Relaxed structures from a DFT study of an adlayer of CH3O on Al/Ni-terminated NiAl(110)

They can include metastable forms and reference structures, such as a clean host or a free molecule. Learned potentials proposed many of the starting structures, and made any amorphous part.

A slab (Al32C11H33Ni32O11), relaxed in rev-vdW-DF2 with the first 32 atoms held:
119
Lattice="9.9787 0 0 -3.3262 9.408 0 0 0 25" pbc="T T F"
Ni 0 0 6
Al 2.495 0 6
Ni 4.989 0 6
Al 7.484 0 6
Al -0.832 2.352 6
Ni 1.663 2.352 6
Al 4.158 2.352 6
Ni 6.652 2.352 6
Ni -1.663 4.704 6
Al 0.832 4.704 6
Ni 3.326 4.704 6
Al 5.821 4.704 6
Al -2.495 7.056 6
Ni 0 7.056 6
Al 2.495 7.056 6
Ni 4.989 7.056 6
Al 0.832 1.176 8.037
Ni 3.326 1.176 8.037
Al 5.821 1.176 8.037
Ni 8.316 1.176 8.037
Ni 0 3.528 8.037
Al 2.495 3.528 8.037
Ni 4.989 3.528 8.037
Al 7.484 3.528 8.037
Al -0.832 5.88 8.037
Ni 1.663 5.88 8.037
Al 4.158 5.88 8.037
Ni 6.653 5.88 8.037
Ni -1.663 8.232 8.037
Al 0.832 8.232 8.037
Ni 3.326 8.232 8.037
Al 5.821 8.232 8.037
Al 2.508 7.063 9.913
Al 2.452 0.018 9.998
Ni 9.92 0.038 9.989
Ni 1.621 2.353 10.024
Al 0.783 4.728 10.004
Al 5.806 4.761 10.023
Ni 4.961 7.104 9.993
Al 7.397 0.04 10.06
Al 4.131 2.326 10.131
Al 9.082 2.311 10.071
Ni 6.576 2.403 10.092
Ni -1.669 4.72 10.081
Ni 3.336 4.672 10.075
Al -2.462 7.072 10.109
Ni 0.004 7.112 10.114
Ni 1.593 9.386 10.217
Ni 1.778 5.96 11.739
Ni -0.009 3.476 11.844
Ni 3.23 8.013 11.873
Ni -1.841 8.482 11.939
Ni 3.135 1.125 11.973
Ni 7.747 1.399 12.023
Ni 5.105 3.547 11.954
Ni 6.397 6.138 11.954
Al 5.668 8.41 12.044
Al 2.416 3.522 12.165
Al 7.617 3.823 12.271
Al 0.752 8.022 12.492
Al 5.501 1.42 13.171
O 5.131 5.193 13.295
O 8.904 0.301 13.425
O 1.676 0.675 13.387
Al 0.154 1.742 13.419
Al 3.507 6.021 13.415
Al -1.914 6.623 13.648
O 2.733 4.304 13.824
O -0.1 6.919 13.791
O 1.528 9.162 13.817
O 8.115 4.746 13.857
H 0.493 5.005 14.319
H 4.144 8.649 14.469
H 6.089 3.988 14.644
C 2.042 0.313 14.736
C 5.469 4.868 14.668
C 0.525 6.018 14.731
H -0.653 8.839 14.707
C 4.997 9.294 14.694
O 5.903 2.007 14.799
H 1.563 6.309 14.894
O 3.502 6.754 15.005
O 0.016 2.12 15.116
H 7.82 3.151 15.148
C 2.559 3.751 15.133
H 5.95 5.731 15.136
H 8.011 0.778 15.242
H 2.57 1.149 15.21
H 1.578 3.272 15.196
C 8.195 4.175 15.186
H 4.571 4.606 15.223
O 7.444 7.133 15.217
H 5.75 8.71 15.241
C 1.573 8.951 15.249
H 1.149 0.07 15.309
H 3.347 3.009 15.331
H -0.749 4.148 15.516
H 1.141 7.987 15.501
H 2.606 8.981 15.594
H -0.018 6.064 15.688
H 4.328 0.319 15.759
H 2.628 4.55 15.884
H 7.6 4.779 15.878
C 5.794 2.151 16.181
C 3.689 6.793 16.378
C 0.011 1.925 16.486
H 6.127 3.155 16.507
C -2.159 7.313 16.547
H 4.758 2.034 16.555
H 6.42 1.413 16.723
H 4.161 7.747 16.691
H -1.207 7.873 16.658
H -0.148 0.868 16.775
H 4.342 5.979 16.751
H 0.969 2.245 16.949
H 2.723 6.719 16.922
H -0.794 2.516 16.971
H -2.031 6.352 17.087
H 7.044 7.885 17.094

A slab (Al32C11H33Ni32O11), relaxed in rev-vdW-DF2 with the first 32 atoms held:
119
Lattice="9.9787 0 0 -3.3262 9.408 0 0 0 25" pbc="T T F"
Ni 0 0 6
Al 2.495 0 6
Ni 4.989 0 6
Al 7.484 0 6
Al -0.832 2.352 6
Ni 1.663 2.352 6
Al 4.158 2.352 6
Ni 6.652 2.352 6
Ni -1.663 4.704 6
Al 0.832 4.704 6
Ni 3.326 4.704 6
Al 5.821 4.704 6
Al -2.495 7.056 6
Ni 0 7.056 6
Al 2.495 7.056 6
Ni 4.989 7.056 6
Al 0.832 1.176 8.037
Ni 3.326 1.176 8.037
Al 5.821 1.176 8.037
Ni 8.316 1.176 8.037
Ni 0 3.528 8.037
Al 2.495 3.528 8.037
Ni 4.989 3.528 8.037
Al 7.484 3.528 8.037
Al -0.832 5.88 8.037
Ni 1.663 5.88 8.037
Al 4.158 5.88 8.037
Ni 6.653 5.88 8.037
Ni -1.663 8.232 8.037
Al 0.832 8.232 8.037
Ni 3.326 8.232 8.037
Al 5.821 8.232 8.037
Al 4.17 2.359 9.902
Al -2.487 7.067 9.919
Ni 1.641 2.354 10.046
Ni 6.647 2.401 9.999
Al 0.782 4.688 10.02
Ni 8.238 4.724 10.022
Al 2.471 7.019 10.029
Ni -0.025 7.063 10.039
Ni 0.002 0.012 10.056
Al 2.451 0.026 10.124
Al 7.504 0.084 10.076
Ni 3.257 4.66 10.139
Al 5.765 4.721 10.086
Ni 4.973 7.111 10.074
Ni 1.688 9.403 10.081
Al 9.133 2.35 10.405
Ni 3.564 1.329 11.802
Ni 6.651 6.128 11.822
Ni 3.154 8.304 11.829
Ni 4.977 3.251 11.913
Ni 1.409 6.021 11.912
Ni -1.723 7.99 11.904
Ni -0.324 4.138 12.018
Al 4.135 5.814 12.142
Ni 7.491 1.391 12.159
Al 2.371 3.418 12.248
Al 0.703 8.367 12.237
Al 7.267 3.791 12.342
Al 5.804 8.455 12.265
O 4.389 7.368 13.243
O 3.05 4.859 13.392
O 1.345 2.441 13.489
O 0.056 5.499 13.545
Al -0.496 2.079 13.563
O 9.502 0.186 13.708
Al -1.625 6.282 13.677
H 2.088 0.528 13.836
Al 5.146 1.544 13.8
O 1.175 9.151 13.931
O 7.412 4.682 14
O 6.87 1.28 14.248
C 1.987 1.491 14.363
H 2.743 7.11 14.46
C 3.739 7.561 14.517
H 2.968 1.858 14.659
H 3.639 8.628 14.67
H 1.139 4.241 14.791
C 3.453 4.63 14.765
H 4.543 4.611 14.817
C 0.54 5.143 14.857
H -2.353 8.661 14.88
C 6.577 8.941 14.935
H 3.072 3.669 15.098
H 0.132 7.78 15.085
H 6.005 8.02 15.078
O -0.731 2.567 15.222
C 0.755 8.665 15.217
H 1.384 1.367 15.267
H 6.182 3.597 15.265
C 6.856 4.457 15.301
H 1.132 5.976 15.261
O -1.661 6.799 15.339
H 4.328 7.094 15.32
O 4.67 2.141 15.386
H 3.059 5.407 15.424
H -0.302 4.953 15.525
H 6.309 5.356 15.628
H 3.493 0.019 15.746
C 7.083 1.078 15.658
H 9.738 0.199 15.786
H 8.02 0.556 15.835
H 1.629 8.419 15.842
H 7.662 4.263 16.019
H 6.27 0.475 16.087
H 7.116 2.032 16.195
C -0.244 2.659 16.512
H 0.812 2.998 16.566
C 4.365 2.29 16.722
C -1.571 6.964 16.704
H 3.274 2.183 16.918
H -1.737 8.023 17.001
H -0.298 1.694 17.062
H 4.659 3.295 17.095
H -0.834 3.383 17.113
H -0.574 6.673 17.099
H 7.655 6.354 17.246
H 4.882 1.544 17.362

A slab (Al32C11H33Ni32O11), relaxed in rev-vdW-DF2 with the first 32 atoms held:
119
Lattice="9.9787 0 0 -3.3262 9.408 0 0 0 25" pbc="T T F"
Ni 0 0 6
Al 2.495 0 6
Ni 4.989 0 6
Al 7.484 0 6
Al -0.832 2.352 6
Ni 1.663 2.352 6
Al 4.158 2.352 6
Ni 6.652 2.352 6
Ni -1.663 4.704 6
Al 0.832 4.704 6
Ni 3.326 4.704 6
Al 5.821 4.704 6
Al -2.495 7.056 6
Ni 0 7.056 6
Al 2.495 7.056 6
Ni 4.989 7.056 6
Al 0.832 1.176 8.037
Ni 3.326 1.176 8.037
Al 5.821 1.176 8.037
Ni 8.316 1.176 8.037
Ni 0 3.528 8.037
Al 2.495 3.528 8.037
Ni 4.989 3.528 8.037
Al 7.484 3.528 8.037
Al -0.832 5.88 8.037
Ni 1.663 5.88 8.037
Al 4.158 5.88 8.037
Ni 6.653 5.88 8.037
Ni -1.663 8.232 8.037
Al 0.832 8.232 8.037
Ni 3.326 8.232 8.037
Al 5.821 8.232 8.037
Al 4.124 2.365 9.942
Al 7.481 0.011 10.04
Ni 1.661 2.373 10.027
Ni 6.627 2.376 10.029
Al 9.112 2.358 9.963
Al 2.513 7.087 9.991
Al -0.838 9.403 10.01
Ni 4.978 0.01 10.115
Ni -1.64 4.692 10.123
Al 0.862 4.727 10.099
Ni 3.309 4.713 10.081
Al 5.822 4.696 10.075
Al 7.471 7.045 10.06
Ni -0.033 7.065 10.097
Ni 6.617 9.389 10.106
Ni 4.997 7.088 10.154
Ni 3.394 1.175 11.842
Ni 0.052 3.356 11.849
Ni 8.371 1.229 11.887
Ni 4.863 3.471 11.885
Ni 1.571 6.275 11.901
Ni -1.448 8.124 11.924
Ni 3.356 8.199 11.94
Al 0.899 1.143 12.029
Ni 6.415 6.016 11.961
Al 5.914 1.254 12.085
Al -0.833 5.696 12.297
Al 3.992 5.799 12.255
Al 5.669 8.288 12.837
Al 0.798 8.371 12.931
O 3.31 2.547 13.286
O -2.644 9.205 13.354
O 5.65 0.018 13.489
O 7.659 2.319 13.478
Al 6.572 3.8 13.48
O 7.705 5.308 13.528
Al 1.867 3.72 13.562
O 0.381 4.958 13.682
O 3.128 5.112 13.823
H 4.977 2.031 14.381
C 3.926 2.257 14.55
H -0.55 2.662 14.534
H -1.904 7.08 14.502
O 5.153 8.113 14.538
O 0.284 8.078 14.61
C 1.1 0.093 14.706
H 2.14 0.402 14.662
C 8.477 2.131 14.65
C 7.454 6.193 14.66
H 6.4 6.458 14.651
H 8.684 1.063 14.75
C 2.714 9.405 14.876
H 6.986 0.512 14.99
H 3.437 1.407 15.036
H 0.498 0.904 15.108
O 1.491 3.016 15.135
O 6.093 3.985 15.143
C 0.125 5.23 15.089
C 3.413 5.627 15.132
H -0.33 6.204 15.147
H 3.884 3.124 15.209
H 4.493 5.775 15.234
H 2.827 8.367 15.181
H 2.885 6.579 15.282
H -2.318 8.617 15.336
H 5.277 0.478 15.491
H -0.517 4.453 15.521
H 7.956 2.486 15.551
H 1.065 5.263 15.642
H 7.704 5.695 15.601
H 3.082 4.909 15.896
C 5.277 8.174 15.923
C 0.252 8.201 15.997
H 6.093 7.53 16.309
H 5.476 9.197 16.3
H 0.161 9.251 16.339
H -0.618 7.663 16.427
H 4.351 7.829 16.424
C 1.541 2.85 16.501
C 6.04 3.645 16.481
H 1.154 7.776 16.48
H 5.83 2.566 16.647
H 0.86 2.038 16.833
H 2.558 2.579 16.863
H 6.992 3.871 17.01
H 5.243 4.212 17.005
H 1.233 3.761 17.06

A slab (Al32C12H36Ni32O12), relaxed in rev-vdW-DF2 with the first 32 atoms held:
124
Lattice="9.9787 0 0 -3.3262 9.408 0 0 0 25" pbc="T T F"
Ni 0 0 6
Al 2.495 0 6
Ni 4.989 0 6
Al 7.484 0 6
Al -0.832 2.352 6
Ni 1.663 2.352 6
Al 4.158 2.352 6
Ni 6.652 2.352 6
Ni -1.663 4.704 6
Al 0.832 4.704 6
Ni 3.326 4.704 6
Al 5.821 4.704 6
Al -2.495 7.056 6
Ni 0 7.056 6
Al 2.495 7.056 6
Ni 4.989 7.056 6
Al 0.832 1.176 8.037
Ni 3.326 1.176 8.037
Al 5.821 1.176 8.037
Ni 8.316 1.176 8.037
Ni 0 3.528 8.037
Al 2.495 3.528 8.037
Ni 4.989 3.528 8.037
Al 7.484 3.528 8.037
Al -0.832 5.88 8.037
Ni 1.663 5.88 8.037
Al 4.158 5.88 8.037
Ni 6.653 5.88 8.037
Ni -1.663 8.232 8.037
Al 0.832 8.232 8.037
Ni 3.326 8.232 8.037
Al 5.821 8.232 8.037
Al 9.125 2.347 9.944
Al 2.471 7.05 9.946
Al 2.478 0.025 10
Ni 9.93 0.036 10.041
Ni 1.663 2.365 10.001
Ni 3.278 4.741 10.04
Al 5.804 4.729 9.999
Ni 4.989 7.069 10.002
Al 7.406 0.021 10.081
Al 4.184 2.359 10.129
Ni 6.631 2.394 10.055
Al 0.754 4.725 10.08
Al -2.47 7.063 10.129
Ni -0.022 7.098 10.055
Ni 8.272 4.693 10.218
Ni 1.619 9.396 10.219
Ni 8.258 1.373 11.833
Ni 1.599 6.076 11.837
Ni 0.015 3.229 11.868
Ni 4.833 3.804 11.923
Ni 3.339 7.933 11.867
Ni -1.822 8.506 11.924
Ni 3.175 1.221 11.974
Ni 6.503 5.926 11.974
Al 2.396 3.607 12.1
Al 5.719 8.312 12.105
Al 7.763 3.774 12.558
Al 1.112 8.48 12.56
O 1.835 0.585 13.415
O 5.162 5.289 13.416
Al 0.255 1.517 13.518
O 6.705 2.454 13.505
Al 3.584 6.226 13.517
O 0.056 7.157 13.505
Al 4.891 1.88 13.568
Al -1.759 6.584 13.568
O 2.534 4.657 13.661
O 5.862 9.354 13.67
O 5.076 0.08 14.098
O -1.576 4.782 14.094
H 6.249 4.145 14.737
H -0.402 8.85 14.736
C 2.226 0.264 14.768
H 7.13 0.946 14.826
C 7.258 2.016 14.772
H 8.319 2.238 14.817
H 0.957 3.949 14.801
C 5.552 4.968 14.769
H 0.475 5.654 14.836
C 0.606 6.724 14.775
H 1.668 6.944 14.82
H 4.288 8.65 14.815
C 2.03 4.113 14.896
C 5.361 8.815 14.907
H 2.516 3.152 15.067
H 5.847 7.855 15.082
H 2.691 1.14 15.226
O 0.217 1.951 15.225
O 4.406 2.441 15.157
H 6.019 5.844 15.227
O 3.542 6.655 15.225
O -2.242 7.144 15.159
H 4.676 4.654 15.329
H -1.976 9.356 15.329
C -1.429 4.52 15.515
C 1.898 9.228 15.518
H 6.744 2.501 15.609
H -0.823 3.628 15.637
H 0.092 7.214 15.609
H 2.503 8.335 15.641
H 8.918 0.098 15.725
H 2.261 4.801 15.716
H 5.715 0.657 16.011
H 7.577 4.386 16.001
H -0.938 5.356 16.009
H 0.925 9.094 16.005
C 4.363 2.564 16.535
C -2.283 7.264 16.537
C 0.415 1.961 16.593
C 3.736 6.662 16.594
H 3.867 3.505 16.846
H -2.768 8.21 16.849
H 1.049 1.122 16.944
H 0.91 2.898 16.929
H 4.369 5.823 16.945
H 4.229 7.598 16.933
H 3.798 1.737 17.015
H 5.372 2.575 17.001
H 7.12 6.444 17.015
H -1.274 7.263 17.004
H -0.549 1.892 17.144
H 2.77 6.592 17.141

A slab (Al32C12H36Ni32O12), relaxed in rev-vdW-DF2 with the first 32 atoms held:
124
Lattice="9.9787 0 0 -3.3262 9.408 0 0 0 25" pbc="T T F"
Ni 0 0 6
Al 2.495 0 6
Ni 4.989 0 6
Al 7.484 0 6
Al -0.832 2.352 6
Ni 1.663 2.352 6
Al 4.158 2.352 6
Ni 6.652 2.352 6
Ni -1.663 4.704 6
Al 0.832 4.704 6
Ni 3.326 4.704 6
Al 5.821 4.704 6
Al -2.495 7.056 6
Ni 0 7.056 6
Al 2.495 7.056 6
Ni 4.989 7.056 6
Al 0.832 1.176 8.037
Ni 3.326 1.176 8.037
Al 5.821 1.176 8.037
Ni 8.316 1.176 8.037
Ni 0 3.528 8.037
Al 2.495 3.528 8.037
Ni 4.989 3.528 8.037
Al 7.484 3.528 8.037
Al -0.832 5.88 8.037
Ni 1.663 5.88 8.037
Al 4.158 5.88 8.037
Ni 6.653 5.88 8.037
Ni -1.663 8.232 8.037
Al 0.832 8.232 8.037
Ni 3.326 8.232 8.037
Al 5.821 8.232 8.037
Al 2.452 0.045 10.037
Al 7.447 0.01 9.978
Al 4.169 2.347 9.982
Al 0.789 4.749 10.037
Al 5.784 4.714 9.978
Al 2.505 7.051 9.983
Ni 4.97 0.022 10.071
Al -0.821 2.318 10.07
Ni 1.637 2.398 10.067
Ni 6.668 2.368 10.058
Ni 3.307 4.726 10.071
Al 7.494 7.022 10.068
Ni -0.027 7.101 10.067
Ni 5.004 7.072 10.057
Ni 8.278 4.657 10.207
Ni 6.614 9.361 10.206
Ni 4.998 3.481 11.832
Ni 3.334 8.186 11.832
Ni 8.23 1.075 11.892
Ni 3.285 1.416 11.905
Ni 0.083 3.441 11.927
Ni 6.569 5.778 11.891
Ni 1.621 6.118 11.906
Ni -1.582 8.141 11.926
Al 2.585 3.694 12.208
Al 0.92 8.397 12.206
Al 7.428 3.356 12.378
Al 5.764 8.059 12.377
O 1.918 0.505 13.172
O 0.256 5.21 13.177
Al 0.292 1.321 13.286
Al -1.37 6.024 13.288
Al 5.11 1.674 13.513
O 6.981 1.679 13.455
Al 3.448 6.379 13.512
O 5.319 6.383 13.454
O 3.206 4.537 13.809
O 1.543 9.24 13.806
O 7.936 4.274 13.901
O 6.271 8.98 13.898
C 2.296 0.252 14.537
H 5.719 4.672 14.505
C 0.634 4.958 14.543
H 4.055 9.376 14.508
H 1.134 4.003 14.572
H -0.532 8.705 14.566
C 7.457 1.043 14.67
C 5.794 5.747 14.668
H 6.817 6.059 14.849
H 2.917 1.082 14.896
H 8.479 1.354 14.851
O 0.371 2.127 14.871
H 1.254 5.788 14.902
O -1.292 6.83 14.873
H 1.425 0.164 15.181
O 4.997 2.176 15.193
H 2.845 3.04 15.194
C 3.184 4.077 15.177
H -0.236 4.869 15.186
O 3.336 6.883 15.192
H 1.182 7.741 15.19
C 1.519 8.78 15.174
C 7.768 3.874 15.271
C 6.105 8.579 15.267
H 6.81 3.362 15.397
H 5.147 8.066 15.394
H 6.843 1.341 15.519
H 8.585 3.211 15.548
H 5.181 6.044 15.517
H 6.923 7.915 15.543
H 4.184 4.147 15.59
H 2.517 8.852 15.591
H 2.516 4.686 15.786
H 0.846 9.386 15.783
H 9.449 0.048 15.922
H 7.785 4.753 15.924
C 0.54 2.188 16.25
C -1.126 6.895 16.252
H 1.353 1.529 16.617
C 4.897 2.129 16.571
H 0.788 3.219 16.573
H -0.309 6.242 16.621
C 3.238 6.838 16.57
H -0.883 7.928 16.572
H -0.382 1.901 16.801
H -2.047 6.604 16.802
H 3.854 1.957 16.916
H 2.197 6.662 16.917
H 5.519 1.326 17.02
H 5.231 3.082 17.035
H 3.865 6.038 17.019
H 3.569 7.793 17.032

A slab (Al32C12H36Ni32O12), relaxed in rev-vdW-DF2 with the first 32 atoms held:
124
Lattice="9.9787 0 0 -3.3262 9.408 0 0 0 25" pbc="T T F"
Ni 0 0 6
Al 2.495 0 6
Ni 4.989 0 6
Al 7.484 0 6
Al -0.832 2.352 6
Ni 1.663 2.352 6
Al 4.158 2.352 6
Ni 6.652 2.352 6
Ni -1.663 4.704 6
Al 0.832 4.704 6
Ni 3.326 4.704 6
Al 5.821 4.704 6
Al -2.495 7.056 6
Ni 0 7.056 6
Al 2.495 7.056 6
Ni 4.989 7.056 6
Al 0.832 1.176 8.037
Ni 3.326 1.176 8.037
Al 5.821 1.176 8.037
Ni 8.316 1.176 8.037
Ni 0 3.528 8.037
Al 2.495 3.528 8.037
Ni 4.989 3.528 8.037
Al 7.484 3.528 8.037
Al -0.832 5.88 8.037
Ni 1.663 5.88 8.037
Al 4.158 5.88 8.037
Ni 6.653 5.88 8.037
Ni -1.663 8.232 8.037
Al 0.832 8.232 8.037
Ni 3.326 8.232 8.037
Al 5.821 8.232 8.037
Al 2.457 0.04 10.037
Al 7.451 0.007 9.977
Al 4.173 2.346 9.982
Al 0.793 4.744 10.038
Al 5.788 4.711 9.977
Al 2.51 7.05 9.981
Ni 4.976 0.02 10.071
Al -0.817 2.314 10.067
Ni 1.642 2.391 10.066
Ni 6.673 2.365 10.057
Ni 3.312 4.723 10.071
Al -2.48 7.018 10.069
Ni -0.021 7.096 10.066
Ni 5.01 7.069 10.057
Ni 8.283 4.651 10.205
Ni 6.621 9.355 10.206
Ni 5.007 3.475 11.831
Ni 3.345 8.178 11.831
Ni 8.243 1.065 11.891
Ni 3.297 1.408 11.903
Ni 0.09 3.425 11.926
Ni 6.577 5.767 11.892
Ni 1.634 6.114 11.903
Ni -1.572 8.132 11.926
Al 2.591 3.684 12.203
Al 0.929 8.389 12.205
Al 7.437 3.346 12.377
Al 5.775 8.05 12.377
O 1.932 0.494 13.174
O 0.268 5.199 13.171
Al 0.305 1.309 13.288
Al -1.358 6.014 13.286
Al 5.121 1.666 13.509
O 6.993 1.671 13.451
Al 3.458 6.368 13.509
O 5.33 6.373 13.453
O 3.217 4.526 13.801
O 1.555 9.231 13.802
O 7.948 4.263 13.899
O 6.285 8.966 13.9
C 2.31 0.238 14.539
H 5.732 4.66 14.501
C 0.646 4.943 14.536
H 4.069 9.366 14.499
H 1.141 3.986 14.562
H -0.519 8.69 14.564
C 7.469 1.032 14.664
C 5.806 5.735 14.666
H 8.491 1.344 14.846
H 6.828 6.047 14.848
H 2.933 1.066 14.899
O 0.385 2.112 14.873
H 1.27 5.77 14.895
O -1.28 6.817 14.872
H 1.44 0.151 15.183
O 5.011 2.165 15.19
H 2.858 3.023 15.181
C 3.195 4.062 15.167
H -0.224 4.858 15.18
O 3.347 6.867 15.19
H 1.197 7.729 15.184
C 1.534 8.768 15.169
C 7.782 3.864 15.27
C 6.117 8.567 15.271
H 6.825 3.351 15.397
H 5.159 8.055 15.397
H 6.856 1.327 15.514
H 8.6 3.201 15.547
H 5.192 6.03 15.515
H 6.935 7.904 15.549
H 4.194 4.133 15.582
H 2.534 8.838 15.583
H 2.524 4.666 15.778
H 0.864 9.373 15.78
H 9.46 0.038 15.923
H 7.799 4.742 15.922
C 0.555 2.177 16.251
C -1.107 6.881 16.25
H 1.369 1.519 16.619
C 4.907 2.115 16.568
H 0.802 3.209 16.572
H -0.293 6.222 16.617
C 3.24 6.815 16.568
H -0.858 7.912 16.57
H -0.365 1.89 16.805
H -2.027 6.595 16.805
H 3.866 1.931 16.909
H 2.198 6.631 16.907
H 5.537 1.319 17.018
H 5.228 3.071 17.034
H 3.869 6.017 17.017
H 3.562 7.77 17.036

A slab (Al32C12H36Ni32O12), relaxed in rev-vdW-DF2 with the first 32 atoms held:
124
Lattice="9.9787 0 0 -3.3262 9.408 0 0 0 25" pbc="T T F"
Ni 0 0 6
Al 2.495 0 6
Ni 4.989 0 6
Al 7.484 0 6
Al -0.832 2.352 6
Ni 1.663 2.352 6
Al 4.158 2.352 6
Ni 6.652 2.352 6
Ni -1.663 4.704 6
Al 0.832 4.704 6
Ni 3.326 4.704 6
Al 5.821 4.704 6
Al -2.495 7.056 6
Ni 0 7.056 6
Al 2.495 7.056 6
Ni 4.989 7.056 6
Al 0.832 1.176 8.037
Ni 3.326 1.176 8.037
Al 5.821 1.176 8.037
Ni 8.316 1.176 8.037
Ni 0 3.528 8.037
Al 2.495 3.528 8.037
Ni 4.989 3.528 8.037
Al 7.484 3.528 8.037
Al -0.832 5.88 8.037
Ni 1.663 5.88 8.037
Al 4.158 5.88 8.037
Ni 6.653 5.88 8.037
Ni -1.663 8.232 8.037
Al 0.832 8.232 8.037
Ni 3.326 8.232 8.037
Al 5.821 8.232 8.037
Al 7.461 0.024 9.966
Al 9.119 2.341 9.982
Al 4.147 2.389 10.038
Al 0.844 4.73 9.98
Al 5.798 4.744 10.01
Al 2.503 7.048 9.976
Al 7.463 7.045 9.978
Al -0.863 9.384 10.023
Ni 4.949 0.031 10.101
Ni -1.66 4.724 10.114
Ni 3.286 4.709 10.122
Ni 4.984 7.115 10.081
Ni 9.96 0.001 10.22
Ni 1.655 2.341 10.174
Ni 6.602 2.372 10.16
Ni -0.006 7.062 10.174
Ni 3.419 1.086 11.848
Ni 8.075 1.274 11.839
Ni -0.153 3.66 11.771
Ni 3.046 8.417 11.789
Ni 5.024 3.709 11.929
Ni 6.623 5.848 11.92
Ni 1.558 6.016 11.86
Ni -1.634 8.02 11.876
Al 5.675 8.352 12.241
Al 0.694 1.244 12.264
Al 7.397 3.616 12.338
Al 2.462 3.684 12.288
Al -0.827 5.832 12.585
Al 0.742 8.234 12.587
Al 5.737 1.315 12.687
O 1.997 0.374 13.205
O 4.223 7.584 13.191
O 0.995 2.859 13.251
Al 4.556 5.718 13.262
O 6.888 7.431 13.255
O 9.273 0.554 13.403
O 3.713 2.843 13.356
O 2.704 5.302 13.46
O 7.442 3.119 14.044
H 3.982 9.298 14.248
O -0.923 5.697 14.346
O 0.686 8.04 14.346
O 5.573 1.103 14.447
C 3.81 8.246 14.406
H -0.63 3.261 14.452
C 0.451 3.363 14.488
H 0.685 4.405 14.512
H 2.736 8.118 14.517
C 2.321 0.675 14.563
H 3.399 0.728 14.648
H 1.24 6.112 14.642
C 7.168 7.459 14.66
C 9.185 0.869 14.828
H 1.904 1.634 14.83
C 3.725 3.093 14.774
C 2.23 5.698 14.784
H -1.759 7.696 14.79
H 8.549 1.744 14.916
H 4.276 4.005 14.972
O 4.989 5.772 14.966
H 6.961 6.483 15.076
H 0.2 1.048 15.222
H 2.711 3.2 15.152
C 6.986 3.707 15.228
H 7.029 4.792 15.166
H 2.88 6.462 15.181
H 6.534 8.186 15.161
H -1.405 9.332 15.244
H 4.194 2.261 15.283
H 4.379 7.856 15.254
H 8.749 0.055 15.399
H 0.872 2.859 15.369
H 5.958 3.415 15.445
H 2.252 4.868 15.491
C 6.062 1.031 15.748
C -0.776 5.536 15.716
C 0.67 8.198 15.725
H 7.033 1.511 15.883
H -0.856 4.485 16.033
H 0.814 9.236 16.045
H 7.603 3.375 16.087
H 0.191 5.892 16.096
H 2.843 9.4 16.105
H 1.467 7.602 16.215
H -0.286 7.871 16.166
C 4.932 5.742 16.345
H -1.554 6.083 16.282
H 5.37 1.522 16.466
H 4.631 4.748 16.741
H 5.919 5.978 16.794
H 4.207 6.477 16.76
